Relaxed structures from a DFT study of the recoil ejection of SiF3 from the surface of Si0.5Ge0.5(100)-(2×1), with one H on each dimer atom, then modified (H replaced by F: 6.5 per nm²)

They can include metastable forms, forms that only their symmetry keeps from distorting, and reference structures, such as a clean host or a free molecule. Many lattices were held, and may come from another functional. Learned potentials proposed many of the starting structures, and made any amorphous part.

A slab (8 F, 28 Ge, 16 H and 28 Si atoms), relaxed in r2SCAN with the first 32 atoms held:
80
Lattice="11.0667 0 0 0 11.0667 0 0 0 26.4" pbc="T T F"
H 3.598 0.842 2.015
H 9.121 0.841 2.006
H 4.704 1.916 2.021
H 10.257 1.954 2.036
H 0.807 3.582 2.037
H 6.372 3.599 2.017
H 1.93 4.685 2.029
H 7.483 4.721 2.046
H 9.133 6.326 2.044
H 3.584 6.371 2
H 4.724 7.489 2.036
H 10.237 7.505 2.044
H 0.831 9.102 2.049
H 6.342 9.119 2.042
H 1.928 10.234 2.017
H 7.467 10.225 2.018
Ge 2.767 0 2.959
Ge 8.3 0 2.959
Si 0 2.767 2.959
Ge 5.533 2.767 2.959
Ge 2.767 5.533 2.959
Si 8.3 5.533 2.959
Si 0 8.3 2.959
Si 5.533 8.3 2.959
Si 1.383 1.383 4.343
Ge 6.917 1.383 4.343
Si 4.15 4.15 4.343
Ge 9.683 4.15 4.343
Si 1.383 6.917 4.343
Si 6.917 6.917 4.343
Ge 4.15 9.683 4.343
Ge 9.683 9.683 4.343
Si 2.729 2.788 5.685
Si 0.045 5.532 5.702
Ge 5.523 5.539 5.729
Si 8.267 8.301 5.69
Si 5.546 11.047 5.714
Ge 0.014 0.034 5.771
Ge 8.316 2.741 5.806
Ge 2.759 8.28 5.752
Ge 4.083 1.315 7.038
Ge 9.678 6.923 7.024
Si 1.382 4.146 7.095
Si 6.916 4.183 7.095
Si 1.372 9.656 7.097
Si 9.728 1.399 7.219
Ge 4.167 6.926 7.235
Ge 6.918 9.687 7.15
Ge 5.505 2.731 8.419
Si 8.277 5.566 8.387
Si 0.049 2.803 8.519
Ge 11.046 8.327 8.5
Si 2.764 10.935 8.462
Ge 2.611 5.591 8.602
Si 5.612 8.288 8.63
Ge 8.373 11.056 8.621
Si 1.438 1.332 9.771
Ge 4.228 4.313 9.926
Ge 9.714 4.282 9.857
Si 7.129 6.961 9.895
Si 4.282 9.774 9.903
Ge 6.982 1.514 9.953
Si 9.667 9.574 9.991
Ge 1.625 7.295 10.127
Ge 10.515 6.431 10.712
Ge 3.423 2.232 10.773
Si 5.167 0.53 11.08
Si 6.16 5.184 11.076
Si 0.019 11.062 11.119
Ge 7.859 3.422 11.195
F 3.672 9.007 11.199
Ge 8.672 7.948 11.574
F 10.158 1.061 11.903
F 0.887 10.343 12.253
F 5.334 0.2 12.643
F 5.722 5.547 12.585
Si 8.409 2.954 13.448
F 9.936 3.263 13.742
F 8.097 1.461 13.867
F 7.578 3.884 14.426
